Relaxed point defects in KCuSe4 (P212121)

Each is one defect in a periodic cell, named by the atoms that it adds and removes. Nearby atoms may have rearranged, and its site needn't be the most stable one. Unless it was free, the lattice is the bulk crystal's, which may come from another functional.

One interstitial Se atom (Cu8K8Se33, charge +4), loosely relaxed in r2SCAN+rVV10:
49
Lattice="5.489 -8.6113 0 -5.489 -8.6113 0 0 0 -12.7569" pbc="T T T"
Se 3.756 -8.875 -12.219
Cu 0.197 -16.137 -12.074
Se -2.251 -9.47 -11.87
Cu 0.117 -7.182 -11.85
Se 0.771 -9.484 -11.83
Se -3.542 -6.012 -11.556
Se 1.998 -5.766 -11.491
Se -4.522 -9.74 -11.379
K -0.923 -3.982 -10.701
K -0.919 -12.405 -10.644
Se -1.904 -7.421 -10.538
Se 3.592 -7.182 -10.498
Se 2.252 -10.317 -10.202
Se 1.835 -3.157 -8.61
K -4.652 -8.297 -8.406
K 0.938 -8.134 -8.329
Se 1.72 -11.931 -8.242
Se -0.91 -14.021 -7.67
Se -2.052 -10.256 -7.64
Se -0.889 -5.497 -7.643
Se 3.471 -10.523 -7.435
Se 2.245 -5.125 -7.256
Cu -0.143 -3.273 -7.156
Cu -0.307 -11.739 -7.086
Se -3.183 -5.582 -7.146
Cu -2.916 -9.785 -5.454
Se -0.506 -16.381 -5.432
Cu 2.562 -9.74 -5.375
Se -0.502 -7.762 -5.378
Se -3.603 -7.509 -5.057
Se 0.682 -11.188 -4.997
Se 1.843 -7.485 -5.04
Se 0.784 -2.66 -5.012
K -1.781 -13.345 -4.286
K -1.763 -4.656 -4.268
Se 4.667 -9.756 -4.08
Se -0.926 -9.742 -4.021
Se 0.924 -13.998 -2.301
Se 0.897 -5.474 -2.304
K 1.775 -9.059 -2.191
K -3.726 -9.05 -2.102
Se -0.78 -15.51 -1.466
Se -1.829 -11.766 -1.318
Se -0.717 -6.929 -1.321
Se -1.827 -3.162 -1.21
Se 0.512 -3.509 -0.951
Se 0.502 -12.064 -0.923
Cu -2.557 -5.447 -0.936
Cu 2.96 -5.416 -0.902

One interstitial Se atom (Cu8K8Se33, charge -2), loosely relaxed in r2SCAN+rVV10:
49
Lattice="5.489 -8.6113 0 -5.489 -8.6113 0 0 0 -12.7569" pbc="T T T"
Cu 0.151 -16.02 -11.969
Se 3.301 -9.502 -12.047
Se -2.276 -9.35 -11.97
Cu 0.155 -7.48 -11.86
Se 0.974 -9.771 -11.73
Se -4.611 -9.733 -11.611
Se -3.613 -5.92 -11.5
Se 2.007 -6.041 -11.447
K -1.26 -3.992 -10.807
K -1.054 -12.34 -10.595
Se 3.681 -7.541 -10.628
Se -1.831 -7.561 -10.372
Se 1.392 -3.009 -9.383
Se -0.414 -9.346 -8.981
Se 1.817 -11.702 -8.545
K -4.371 -8.343 -8.417
K 1.838 -7.526 -8.069
Se -1.043 -13.961 -7.674
Se -0.886 -5.393 -7.69
Se 3.46 -10.236 -7.611
Se 2.061 -4.509 -7.531
Cu -0.146 -3.043 -7.48
Se -1.793 -10.385 -7.405
Se -3.26 -5.12 -7.283
Cu -0.016 -11.905 -6.91
Se -0.417 -16.341 -5.446
Cu 2.664 -9.805 -5.388
Cu -2.74 -9.572 -5.426
Se -0.353 -7.81 -5.32
Se 0.895 -2.518 -5.296
Se -3.575 -7.423 -4.969
Se 1.982 -7.491 -4.868
Se 0.898 -11.299 -4.8
K -1.589 -4.668 -4.456
K -1.861 -13.236 -4.436
Se 4.734 -9.786 -4.112
Se -0.742 -9.752 -3.898
Se 0.763 -14.131 -2.39
Se 0.817 -5.565 -2.284
K -3.74 -9.032 -2.092
K 1.798 -9.026 -2.064
Se -1.95 -3.285 -1.463
Se -0.829 -15.643 -1.398
Se -1.974 -11.889 -1.397
Se -0.854 -6.986 -1.269
Se 0.376 -12.169 -0.998
Se 0.386 -3.526 -0.986
Cu 2.84 -5.571 -0.902
Cu -2.712 -5.533 -0.932

One interstitial Se atom (Cu8K8Se33, charge -4), loosely relaxed in r2SCAN+rVV10:
49
Lattice="5.489 -8.6113 0 -5.489 -8.6113 0 0 0 -12.7569" pbc="T T T"
Cu 0.022 -16.271 -12.242
Se 3.234 -9.458 -11.863
Se -2.126 -8.977 -11.805
Se -3.709 -6.132 -11.694
Cu 0.137 -7.33 -11.629
Se -4.467 -9.747 -11.544
Se 0.824 -9.703 -11.488
Se 2.078 -5.956 -11.516
K -1.616 -11.94 -11.059
K -1.12 -4.03 -10.764
Se 3.726 -7.412 -10.586
Se 0.505 -13.841 -9.891
Se -1.27 -7.118 -9.676
Se 2.025 -11.737 -8.655
Se 1.858 -3.348 -8.625
K -4.259 -8.032 -8.526
K 1.191 -8.4 -8.323
Se -0.801 -5.608 -7.764
Se -2.042 -10.363 -7.702
Se 3.731 -10.104 -7.738
Cu -0.144 -3.178 -7.377
Se -0.869 -14.017 -7.265
Se 2.237 -5.387 -7.277
Cu -0.233 -11.675 -7.162
Se 2.254 -13.152 -6.741
Cu -2.898 -9.969 -5.476
Cu 2.709 -9.877 -5.48
Se 5.014 -7.91 -5.452
Se -0.519 -8.023 -5.392
Se 1.095 -11.602 -5.146
Se -3.624 -7.586 -5.104
Se 0.752 -2.849 -5.14
Se 1.853 -7.681 -4.984
K -1.862 -13.238 -4.363
K -1.587 -5.026 -4.192
Se -0.767 -1.312 -4.076
Se -1.113 -9.798 -3.847
Se 0.731 -14.166 -2.531
Se 0.806 -5.558 -2.232
K 1.503 -9.08 -1.997
K -3.631 -8.95 -2.01
Se -0.898 -15.704 -1.601
Se -1.977 -11.89 -1.514
Se -1.882 -3.156 -1.458
Se 0.373 -12.238 -1.07
Se -0.898 -6.848 -1.027
Cu 2.851 -5.584 -0.99
Cu -2.748 -5.257 -0.884
Se 0.446 -3.409 -0.925

One interstitial Se atom (Cu8K8Se33, charge +1, atomic moments summing to 0.7 μB), loosely relaxed in r2SCAN+rVV10:
49
Lattice="5.489 -8.6113 0 -5.489 -8.6113 0 0 0 -12.7569" pbc="T T T"
Cu 0.074 -16.087 -11.943
Se 3.345 -9.259 -11.86
Se -2.16 -9.141 -11.837
Cu 0.164 -7.248 -11.802
Se 0.987 -9.54 -11.529
Se -3.591 -6.025 -11.543
Se 2.014 -5.851 -11.51
Se -4.492 -9.651 -11.449
Se 1.517 -12.346 -11.157
K -1.561 -12.102 -10.762
K -0.786 -3.857 -10.701
Se 3.62 -7.299 -10.462
Se -1.602 -7.464 -10.214
Se 1.778 -11.738 -8.488
K -4.488 -8.182 -8.468
Se 1.768 -3.124 -8.531
K 1.079 -8.233 -8.394
Se -0.921 -13.997 -7.809
Se 3.542 -10.295 -7.664
Se -0.912 -5.431 -7.701
Se -2.052 -10.282 -7.611
Se -3.237 -5.237 -7.278
Se 2.251 -5.153 -7.287
Cu -0.267 -11.768 -7.166
Cu -0.204 -3.18 -7.158
Cu 2.578 -9.882 -5.489
Se -0.485 -7.887 -5.452
Se 5.018 -7.898 -5.484
Cu -2.915 -9.884 -5.395
Se 1.861 -7.603 -5.085
Se 0.741 -11.346 -5.047
Se -3.63 -7.585 -5.044
Se 0.756 -2.745 -4.988
K -1.714 -13.492 -4.347
K -1.748 -4.829 -4.338
Se -0.861 -9.837 -4.063
Se 4.608 -9.849 -4.086
Se 0.929 -14.052 -2.279
Se 0.881 -5.51 -2.318
K -3.747 -9.05 -2.058
K 1.811 -8.975 -2.075
Se -0.737 -15.524 -1.359
Se -1.917 -11.821 -1.43
Se -1.841 -3.216 -1.413
Se -0.732 -6.949 -1.253
Se 0.412 -11.96 -1.102
Cu 2.908 -5.498 -0.958
Se 0.479 -3.51 -0.989
Cu -2.57 -5.502 -0.922

One interstitial Se atom (Cu8K8Se33, charge +3, atomic moments summing to 0.8 μB), loosely relaxed in r2SCAN+rVV10:
49
Lattice="5.489 -8.6113 0 -5.489 -8.6113 0 0 0 -12.7569" pbc="T T T"
Se 3.677 -8.819 -12.226
Cu 0.173 -16.121 -12.067
Se 0.8 -9.481 -11.87
Se -2.261 -9.461 -11.834
Cu 0.112 -7.176 -11.849
Se -3.552 -6.009 -11.531
Se 1.964 -5.702 -11.506
Se -4.555 -9.716 -11.397
K -0.901 -12.398 -10.652
K -0.908 -3.999 -10.726
Se -1.91 -7.433 -10.502
Se 3.545 -7.141 -10.51
Se 2.287 -10.397 -10.26
Se 1.85 -3.136 -8.617
K -4.641 -8.273 -8.421
K 0.983 -8.166 -8.366
Se 1.699 -11.843 -8.209
Se -0.896 -14.013 -7.661
Se -0.881 -5.496 -7.674
Se -2.056 -10.236 -7.62
Se 3.5 -10.498 -7.419
Se 2.248 -5.107 -7.267
Se -3.174 -5.507 -7.174
Cu -0.129 -3.28 -7.156
Cu -0.334 -11.731 -7.043
Se -0.49 -16.418 -5.423
Cu -2.911 -9.8 -5.416
Se -0.496 -7.794 -5.4
Cu 2.568 -9.779 -5.341
Se -3.608 -7.517 -5.054
Se 1.853 -7.508 -5.067
Se 0.794 -2.688 -4.993
Se 0.678 -11.216 -4.938
K -1.776 -13.378 -4.285
K -1.757 -4.686 -4.273
Se 4.67 -9.792 -4.056
Se -0.922 -9.74 -3.992
Se 0.937 -14.017 -2.311
Se 0.881 -5.474 -2.31
K 1.783 -9.057 -2.201
K -3.726 -9.04 -2.075
Se -0.781 -15.511 -1.457
Se -1.819 -11.774 -1.346
Se -0.733 -6.943 -1.319
Se -1.827 -3.169 -1.241
Se 0.517 -12.07 -0.951
Cu -2.561 -5.467 -0.912
Cu 2.944 -5.418 -0.93
Se 0.512 -3.508 -0.947

One interstitial Se atom (Cu8K8Se33, charge -1, atomic moments summing to 0.7 μB), loosely relaxed in r2SCAN+rVV10:
49
Lattice="5.489 -8.6113 0 -5.489 -8.6113 0 0 0 -12.7569" pbc="T T T"
Se 3.282 -9.408 -11.983
Se -2.327 -9.346 -12.023
Cu 0.139 -7.344 -11.963
Cu 0.148 -15.978 -11.949
Se 0.928 -9.637 -11.79
Se -4.632 -9.678 -11.539
Se -3.542 -5.912 -11.492
Se 1.981 -5.938 -11.521
K -0.978 -12.491 -10.745
K -1.127 -3.879 -10.719
Se 3.642 -7.419 -10.614
Se -1.846 -7.513 -10.495
Se -0.402 -9.624 -9.235
Se 1.652 -3.035 -8.991
Se 1.773 -11.72 -8.529
K -4.373 -8.249 -8.411
K 1.631 -7.656 -8.162
Se -0.981 -13.994 -7.696
Se -0.861 -5.398 -7.707
Se 3.452 -10.265 -7.62
Se -1.769 -10.249 -7.369
Se 2.178 -4.733 -7.361
Cu -0.147 -3.053 -7.369
Se -3.202 -5.145 -7.284
Cu -0.093 -11.895 -6.932
Se -0.446 -16.402 -5.433
Cu 2.617 -9.81 -5.402
Se -0.389 -7.774 -5.377
Cu -2.854 -9.717 -5.293
Se 0.826 -2.634 -5.171
Se -3.605 -7.485 -4.965
Se 1.934 -7.496 -4.934
Se 0.856 -11.307 -4.835
K -1.792 -13.326 -4.377
K -1.68 -4.714 -4.391
Se 4.676 -9.807 -4.106
Se -0.806 -9.752 -3.981
Se 0.82 -14.114 -2.366
Se 0.833 -5.499 -2.33
K -3.811 -9.058 -2.081
K 1.777 -9.02 -2.104
Se -0.8 -15.609 -1.393
Se -1.919 -11.859 -1.417
Se -0.843 -6.946 -1.371
Se -1.901 -3.229 -1.408
Se 0.428 -12.145 -1.004
Cu 2.868 -5.535 -0.974
Se 0.43 -3.509 -0.963
Cu -2.661 -5.481 -0.925

One interstitial Se atom (Cu8K8Se33, charge -3, atomic moments summing to 0.7 μB), loosely relaxed in r2SCAN+rVV10:
49
Lattice="5.489 -8.6113 0 -5.489 -8.6113 0 0 0 -12.7569" pbc="T T T"
Cu 0.031 -16.289 -12.224
Se 3.247 -9.407 -11.867
Se -2.042 -8.894 -11.72
Se -3.686 -6.148 -11.712
Cu 0.128 -7.295 -11.593
Se 2.088 -5.955 -11.553
Se -4.42 -9.736 -11.506
Se 0.821 -9.67 -11.473
K -1.709 -11.875 -11.077
K -1.061 -3.991 -10.764
Se 3.706 -7.411 -10.57
Se 0.504 -13.7 -10.051
Se -1.31 -7.067 -9.617
Se 1.989 -11.706 -8.775
K -4.3 -8.045 -8.556
Se 1.844 -3.327 -8.566
K 1.196 -8.407 -8.321
Se -1.973 -10.464 -7.653
Se 3.708 -10.121 -7.698
Se -0.861 -5.522 -7.624
Se -1.012 -14.173 -7.383
Cu -0.158 -3.142 -7.288
Cu -0.173 -11.928 -7.164
Se 2.133 -5.352 -7.173
Se 2.107 -13.244 -6.956
Cu -2.868 -9.975 -5.456
Cu 2.696 -9.884 -5.482
Se -0.474 -7.997 -5.389
Se 5.044 -7.921 -5.428
Se 1.023 -11.531 -5.126
Se -3.585 -7.618 -5.09
Se 0.782 -2.839 -5.073
Se 1.884 -7.666 -4.962
K -1.791 -13.338 -4.363
K -1.687 -4.93 -4.274
Se -0.754 -1.297 -4.046
Se -0.988 -9.845 -3.919
Se 0.753 -14.148 -2.49
Se 0.774 -5.555 -2.274
K 1.545 -9.055 -1.973
K -3.568 -8.975 -1.984
Se -0.881 -15.7 -1.582
Se -1.952 -11.883 -1.525
Se -1.895 -3.178 -1.432
Se 0.379 -12.207 -1.063
Se -0.894 -6.876 -1.041
Cu 2.845 -5.581 -1.042
Se 0.446 -3.444 -0.982
Cu -2.737 -5.316 -0.927

K in place of one Se atom (Cu8K9Se31, charge +1), loosely relaxed in r2SCAN+rVV10:
48
Lattice="5.489 -8.6113 0 -5.489 -8.6113 0 0 0 -12.7569" pbc="T T T"
Cu 0.13 -15.957 -11.87
Se -2.311 -9.342 -11.764
Se 3.177 -9.349 -11.82
Cu 0.115 -7.352 -11.765
Se -3.537 -5.872 -11.458
Se 0.842 -9.656 -11.404
Se -4.651 -9.624 -11.37
Se 1.968 -5.921 -11.37
K -1.022 -12.468 -10.757
K -1.133 -3.749 -10.667
Se -1.931 -7.351 -10.436
Se 3.613 -7.392 -10.445
Se 1.735 -3.155 -8.708
K 0.949 -8.124 -8.474
Se 1.733 -11.746 -8.426
K -4.602 -8.106 -8.382
Se 3.567 -10.265 -7.8
Cu -0.418 -11.685 -7.678
Se -2.167 -10.225 -7.74
Se -0.992 -5.456 -7.677
Se -0.986 -13.952 -7.622
Se 2.111 -5.075 -7.296
Cu -0.232 -3.209 -7.246
Se -3.284 -5.208 -7.105
Cu 3.182 -8.94 -5.939
Se -0.537 -8.487 -5.497
Cu -2.877 -10.1 -5.426
Se -0.37 -16.334 -5.232
Se -3.389 -7.711 -5.192
Se 0.664 -2.763 -5.067
Se 1.648 -7.521 -4.973
K 1.738 -11.507 -4.796
K -1.201 -5.433 -4.351
K -1.921 -13.433 -4.252
Se -0.725 -1.156 -3.961
Se -1.028 -10.186 -3.844
Se 0.862 -14.113 -2.28
Se 0.931 -5.429 -2.084
K -3.577 -8.934 -2.04
K 1.67 -8.931 -1.953
Se -1.901 -3.197 -1.491
Se -0.794 -15.588 -1.308
Se -1.841 -11.832 -1.264
Se -0.762 -6.892 -1.213
Se 0.505 -12.097 -0.936
Cu -2.603 -5.434 -0.892
Se 0.406 -3.376 -0.905
Cu 2.928 -5.495 -0.789

K in place of one Se atom (Cu8K9Se31, charge +3), loosely relaxed in r2SCAN+rVV10:
48
Lattice="5.489 -8.6113 0 -5.489 -8.6113 0 0 0 -12.7569" pbc="T T T"
Cu 0.364 -16.097 -12.15
Se -2.207 -9.422 -11.761
Cu 0.189 -7.169 -11.763
Se 3.36 -9.043 -11.686
Se 1.047 -9.406 -11.605
Se -3.53 -5.934 -11.507
Se -4.515 -9.69 -11.432
Se 1.972 -5.698 -11.231
K -1.019 -3.736 -10.675
K -0.937 -12.338 -10.628
Se -1.835 -7.438 -10.479
Se 3.541 -7.075 -10.116
Se 1.817 -11.718 -8.664
Se 1.825 -3.075 -8.73
K -4.514 -8.154 -8.395
K 0.905 -8.201 -8.39
Se -0.959 -5.392 -7.788
Se -1.02 -13.995 -7.705
Se -2.025 -10.242 -7.743
Se 3.441 -10.239 -7.72
Se 2.118 -5.062 -7.395
Cu -0.219 -3.095 -7.369
Se 2.214 -13.704 -7.332
Cu -0.222 -11.745 -7.298
Cu -2.935 -9.809 -5.576
Cu 2.542 -9.876 -5.489
Se -0.497 -7.879 -5.468
Se -0.516 -16.35 -5.432
Se 0.691 -2.594 -5.19
Se 0.714 -11.379 -5.101
Se -3.61 -7.548 -5.105
Se 1.818 -7.573 -5.022
K -2.222 -13.128 -4.487
K -1.526 -4.789 -4.431
Se -0.948 -9.885 -4.173
Se 4.584 -9.771 -4.134
K 0.587 -14.336 -2.913
K 1.496 -9.301 -2.177
Se 0.953 -5.541 -2.224
K -3.626 -9.317 -2.112
Se -1.324 -12.292 -1.33
Se -1.641 -3.121 -1.344
Se -0.782 -6.853 -1.209
Se 4.094 -7.708 -0.936
Se 0.722 -3.563 -0.894
Cu 2.981 -5.653 -0.671
Cu -2.413 -5.195 -0.66
Se 0.96 -12.227 -0.525

K in place of one Se atom (Cu8K9Se31, charge -1), relaxed in r2SCAN+rVV10:
48
Lattice="5.489 -8.6113 0 -5.489 -8.6113 0 0 0 -12.7569" pbc="T T T"
Cu -0.003 -16.143 -12.134
Cu 0.043 -7.271 -11.771
Se -2.372 -9.393 -11.74
Se 2.963 -9.434 -11.604
Se -3.731 -5.953 -11.577
Se 1.965 -5.876 -11.546
Se -4.712 -9.704 -11.376
Se 0.663 -9.516 -11.034
K -0.983 -12.444 -10.807
K -1.038 -3.867 -10.785
Se 3.553 -7.355 -10.531
Se -2.036 -7.339 -10.451
Se 1.925 -3.03 -8.726
Se 1.913 -11.646 -8.632
K -4.562 -8.162 -8.458
K 1.113 -8.036 -8.284
Se -0.796 -13.945 -7.758
Se -0.811 -5.328 -7.773
Se -1.92 -10.205 -7.692
Se 3.531 -10.206 -7.595
Se 2.347 -5.058 -7.42
Cu -0.092 -3.038 -7.362
Cu -0.11 -11.676 -7.268
Se -3.146 -5.051 -7.331
Cu -2.792 -9.875 -5.481
Se -0.391 -16.408 -5.407
Se -0.402 -7.921 -5.398
Cu 2.685 -9.872 -5.347
Se 0.812 -2.651 -5.166
Se 0.816 -11.345 -5.055
Se -3.492 -7.585 -5.108
Se 1.905 -7.602 -4.931
K -2.155 -13.246 -4.405
K -1.457 -4.781 -4.435
Se -0.844 -9.92 -4.01
Se 4.729 -9.771 -4.012
K 0.749 -14.072 -3.144
Se 0.893 -5.6 -2.284
K -3.704 -9.141 -1.978
K 1.663 -9.134 -1.814
Se 4.501 -7.426 -1.534
Se -1.636 -11.999 -1.403
Se -1.844 -3.253 -1.432
Se -0.85 -7.019 -1.276
Cu 2.987 -5.669 -1.067
Se 0.54 -3.564 -1.025
Se 0.725 -12.203 -0.762
Cu -2.439 -5.401 -0.682

K in place of one Se atom (Cu8K9Se31, charge -3), loosely relaxed in r2SCAN+rVV10:
48
Lattice="5.489 -8.6113 0 -5.489 -8.6113 0 0 0 -12.7569" pbc="T T T"
Cu -0.143 -16.059 -12
Se -2.501 -9.383 -11.833
Cu -0.016 -7.334 -11.77
Se -3.772 -5.97 -11.676
Se 2.972 -9.401 -11.53
Se -4.809 -9.635 -11.287
Se 1.789 -5.835 -11.318
K -1.023 -12.542 -11.086
Se 0.611 -9.612 -11.141
K -1.169 -3.89 -10.568
Se -2.107 -7.293 -10.535
Se 3.438 -7.312 -10.349
Se 1.896 -3.006 -8.73
Se 2.032 -11.558 -8.481
K -4.608 -8.036 -8.477
K 1.104 -8.059 -8.227
Se -0.662 -13.641 -8.068
Cu -0.197 -11.342 -8.044
Se -2.015 -10.02 -7.678
Se -0.775 -5.362 -7.744
Se 3.704 -10.106 -7.393
Se 2.521 -4.966 -7.435
Cu -0.031 -3.082 -7.298
Se -3.1 -5.186 -7.247
Se -0.416 -16.091 -5.67
Cu -2.855 -9.939 -5.394
Se -0.402 -8.453 -5.354
Se -3.553 -7.582 -5.225
K 1.461 -11.399 -5.094
Se 0.969 -2.967 -5.136
Cu 3.698 -9.207 -4.984
Se 1.878 -7.675 -4.813
K -1.208 -5.396 -4.481
K -1.839 -13.607 -4.075
Se -1.157 -10.103 -3.671
Se -0.882 -2.286 -3.712
Se 1.3 -13.892 -2.937
K -4.139 -8.872 -2.207
Se 0.785 -5.349 -2.067
K 1.638 -9.064 -1.795
Se -1.838 -11.874 -1.35
Se 4.279 -7.245 -1.326
Se -0.819 -6.934 -1.26
Se 0.551 -12.347 -1.202
Cu -2.67 -5.474 -1.046
Cu 2.77 -5.581 -0.796
Se -1.939 -3.114 -0.843
Se 0.418 -3.434 -0.61

K in place of one Se atom (Cu8K9Se31, charge +2, atomic moments summing to 0.7 μB), loosely relaxed in r2SCAN+rVV10:
48
Lattice="5.489 -8.6113 0 -5.489 -8.6113 0 0 0 -12.7569" pbc="T T T"
Cu 0.399 -16.09 -12.193
Se -2.177 -9.307 -11.771
Cu 0.162 -7.168 -11.756
Se 1.052 -9.395 -11.574
Se 3.357 -9.033 -11.65
Se -3.548 -5.899 -11.496
Se -4.482 -9.681 -11.419
Se 1.954 -5.678 -11.286
K -0.942 -12.297 -10.662
K -1.023 -3.716 -10.697
Se -1.84 -7.386 -10.395
Se 3.508 -7.051 -10.15
Se 1.819 -11.7 -8.665
Se 1.831 -3.062 -8.725
K 0.917 -8.161 -8.391
K -4.529 -8.12 -8.423
Se -0.947 -5.357 -7.775
Se -0.986 -13.97 -7.707
Se -2.014 -10.226 -7.733
Se 3.434 -10.21 -7.709
Se 2.147 -5.048 -7.387
Cu -0.217 -3.05 -7.375
Se 2.223 -13.668 -7.314
Cu -0.216 -11.717 -7.282
Cu -2.924 -9.808 -5.565
Cu 2.548 -9.874 -5.473
Se -0.511 -16.366 -5.431
Se -0.485 -7.895 -5.45
Se 0.702 -2.607 -5.187
Se 0.731 -11.387 -5.082
Se -3.609 -7.55 -5.098
Se 1.826 -7.584 -4.991
K -2.221 -13.131 -4.488
K -1.526 -4.805 -4.403
Se -0.939 -9.893 -4.144
Se 4.599 -9.787 -4.119
K 0.526 -14.357 -2.935
Se 0.944 -5.587 -2.236
K -3.624 -9.354 -2.096
K 1.516 -9.367 -2.124
Se -1.408 -12.267 -1.345
Se -1.658 -3.171 -1.349
Se -0.787 -6.942 -1.232
Se 4.12 -7.729 -0.958
Se 0.689 -3.594 -0.924
Cu 2.977 -5.692 -0.722
Cu -2.384 -5.282 -0.666
Se 0.908 -12.339 -0.61

K in place of one Se atom (Cu8K9Se31, charge -2, atomic moments summing to 0.7 μB), relaxed in r2SCAN+rVV10:
48
Lattice="5.489 -8.6113 0 -5.489 -8.6113 0 0 0 -12.7569" pbc="T T T"
Cu -0.056 -16.001 -11.993
Se -2.457 -9.354 -11.815
Cu 0.014 -7.336 -11.778
Se 3.034 -9.399 -11.588
Se -3.713 -5.917 -11.586
Se 1.835 -5.844 -11.382
Se -4.775 -9.619 -11.314
Se 0.679 -9.608 -11.206
K -1.054 -12.474 -11.015
K -1.124 -3.845 -10.554
Se -2.063 -7.313 -10.511
Se 3.479 -7.3 -10.406
Se 1.9 -3.011 -8.735
Se 2.008 -11.549 -8.489
K -4.613 -8.041 -8.441
K 1.124 -8.061 -8.251
Se -0.666 -13.645 -8.043
Cu -0.21 -11.343 -7.985
Se -2.042 -10.025 -7.678
Se -0.783 -5.363 -7.744
Se 2.502 -4.983 -7.462
Se 3.684 -10.114 -7.406
Se -3.107 -5.167 -7.265
Cu -0.037 -3.066 -7.327
Se -0.486 -16.076 -5.646
Cu -2.913 -9.874 -5.406
Se -0.444 -8.413 -5.365
Se 0.932 -2.933 -5.157
Se -3.646 -7.568 -5.123
K 1.474 -11.498 -5.049
Cu 3.647 -9.227 -5.001
Se 1.856 -7.675 -4.831
K -1.271 -5.402 -4.461
K -1.909 -13.487 -4.214
Se -1.123 -10.086 -3.755
Se -0.919 -2.293 -3.726
Se 1.146 -13.982 -2.73
K -4.056 -9.078 -2.188
Se 0.8 -5.399 -2.099
K 1.641 -9.06 -1.845
Se 4.416 -7.219 -1.354
Se -1.888 -11.901 -1.317
Se -0.822 -6.952 -1.262
Se 0.493 -12.289 -1.119
Cu -2.666 -5.495 -0.984
Cu 2.858 -5.591 -0.869
Se -1.929 -3.159 -0.855
Se 0.419 -3.483 -0.636

Cu in place of one K atom (Cu9K7Se32, charge +2), loosely relaxed in r2SCAN+rVV10:
48
Lattice="5.489 -8.6113 0 -5.489 -8.6113 0 0 0 -12.7569" pbc="T T T"
Cu 0.313 -16.034 -11.957
Se 3.292 -9.502 -11.767
Se -2.259 -9.364 -11.777
Cu 0.217 -7.43 -11.718
Se 0.961 -9.681 -11.414
Se -3.444 -5.896 -11.447
Se -4.558 -9.681 -11.31
Se 2.101 -6.011 -11.259
K -0.948 -12.416 -10.704
K -0.93 -3.88 -10.697
Se 3.857 -7.464 -10.458
Se -1.894 -7.399 -10.422
Se 1.879 -11.622 -8.777
Se 1.886 -3.057 -8.722
K 0.821 -8.156 -8.404
Cu 4.265 -7.832 -8.009
Se -0.919 -14.027 -7.756
Se -2.009 -10.197 -7.747
Se -0.892 -5.3 -7.74
Se 3.613 -10.12 -7.633
Se 2.262 -13.561 -7.405
Cu -0.092 -11.523 -7.378
Se 2.217 -5.027 -7.345
Cu -0.102 -3.057 -7.266
Se -0.452 -16.403 -5.554
Cu -2.901 -9.837 -5.561
Cu 2.558 -9.822 -5.478
Se -0.471 -7.853 -5.409
Se -3.628 -7.57 -5.226
Se 0.754 -11.31 -5.136
Se 0.775 -2.68 -5.074
Se 1.85 -7.542 -4.999
K -1.793 -13.374 -4.296
K -1.681 -4.825 -4.345
Se 4.597 -9.814 -4.179
Se -0.887 -9.863 -4.124
Se 0.905 -14.176 -2.342
K -3.665 -9.166 -2.116
Se 0.974 -5.588 -2.112
K 1.728 -9.134 -2.027
Se -1.754 -3.231 -1.357
Se -0.68 -15.703 -1.337
Se -1.819 -11.965 -1.213
Se -0.689 -6.974 -1.158
Se 0.544 -12.221 -0.957
Cu -2.549 -5.47 -0.901
Se 0.541 -3.525 -0.844
Cu 3.009 -5.648 -0.704

Cu in place of one K atom (Cu9K7Se32, charge -2), loosely relaxed in r2SCAN+rVV10:
48
Lattice="5.489 -8.6113 0 -5.489 -8.6113 0 0 0 -12.7569" pbc="T T T"
Se -2.291 -9.474 -11.765
Se 3.217 -9.363 -11.813
Cu 0.105 -7.418 -11.81
Cu 0.152 -16.044 -11.715
Se 0.872 -9.715 -11.484
Se -3.456 -6.014 -11.442
Se 1.903 -5.935 -11.436
Se -4.622 -9.728 -11.349
K -1.109 -12.611 -10.816
K -1.125 -3.718 -10.55
Se -1.886 -7.48 -10.428
Se 3.597 -7.435 -10.348
Se 1.445 -11.887 -9.12
Se -3.519 -11.643 -8.638
K 1.08 -8.3 -8.396
Se -0.925 -14.143 -7.754
Se 3.941 -10.018 -7.82
Cu 4.63 -7.846 -7.694
Se -0.96 -5.322 -7.704
Se -2.041 -10.045 -7.635
Se 2.127 -13.598 -7.529
Cu -0.084 -11.296 -7.493
Se 2.176 -5.006 -7.294
Cu -0.003 -3.114 -7.19
Cu 2.839 -9.728 -5.702
Cu -2.765 -9.807 -5.382
Se -0.327 -7.774 -5.383
Se -0.192 -16.387 -5.282
Se 0.965 -11.244 -5.344
Se 2.023 -7.526 -5.012
Se 0.928 -2.698 -4.961
Se -3.384 -7.544 -4.747
K -1.771 -4.634 -4.501
K -1.579 -13.306 -4.449
Se -0.643 -9.852 -4.132
Se -0.776 -1.229 -4.06
Se 0.828 -5.594 -2.286
Se 0.843 -14.22 -2.243
K 1.848 -9.067 -2.056
K -3.777 -9.176 -1.927
Se -1.913 -11.933 -1.405
Se -1.923 -3.333 -1.364
Se -0.78 -7.08 -1.281
Se -0.787 -15.652 -1.171
Se 0.428 -12.166 -0.974
Cu -2.621 -5.629 -0.895
Cu 2.838 -5.587 -0.881
Se 0.397 -3.615 -0.895
